Relaxed crystal structures

KTl2CrO4 (Imm2), relaxed in r2SCAN+U:
{"group": "Imm2", "cell": {"a": 5.954, "b": 8.159, "c": 6.55}, "sites": [["Cr", "2a", 0, 0, 0], ["K", "2b", 0, 0.5, -0.0299], ["Tl", "4d", 0, 0.2712, 0.5038], ["O", "4c", 0.2446, 0, 0.1368], ["O", "4d", 0, 0.1758, 0.8605]]}

K2NaCrO4 (I-4), relaxed in r2SCAN+U:
{"group": "I-4", "cell": {"a": 6.045, "c": 7.152}, "sites": [["Cr", "2a", 0, 0, 0], ["K", "2b", 0, 0, 0.5], ["Na", "2c", 0, 0.5, 0.25], ["K", "2d", 0, 0.5, 0.75], ["O", "8g", 0.1432, 0.1903, 0.1277]]}

NaTl2CrO4 (Imm2), relaxed in r2SCAN+U:
{"group": "Imm2", "cell": {"a": 5.869, "b": 7.494, "c": 7.098}, "sites": [["Cr", "2a", 0, 0, 0], ["Na", "2b", 0, 0.5, -0.1237], ["Tl", "4d", 0, 0.2458, 0.515], ["O", "4c", 0.2476, 0, 0.1278], ["O", "4d", 0, 0.1915, 0.8726]]}

Na2TlCrO4 (I-42m), relaxed in r2SCAN+U:
{"group": "I-42m", "cell": {"a": 5.768, "c": 7.309}, "sites": [["Cr", "2a", 0, 0, 0], ["Tl", "2b", 0, 0, 0.5], ["Na", "4d", 0, 0.5, 0.25], ["O", "8i", 0.1692, 0.1692, 0.1374]]}

Tl3CrO4 (Fmm2), relaxed in r2SCAN+U:
{"group": "Fmm2", "cell": {"a": 8.342, "b": 10.237, "c": 7.036}, "sites": [["Tl", "4a", 0, 0, 0.97], ["Tl", "8b", 0.25, 0.25, 0.1679], ["Cr", "4a", 0, 0, 0.4853], ["O", "8c", 0, 0.1434, 0.3641], ["O", "8d", 0.163, 0, 0.6327]]}

Na3CrO4 (I-42m), relaxed in r2SCAN+U:
{"group": "I-42m", "cell": {"a": 5.856, "c": 6.332}, "sites": [["Cr", "2a", 0, 0, 0], ["Na", "2b", 0, 0, 0.5], ["Na", "4d", 0, 0.5, 0.25], ["O", "8i", 0.1659, 0.1659, 0.1594]]}
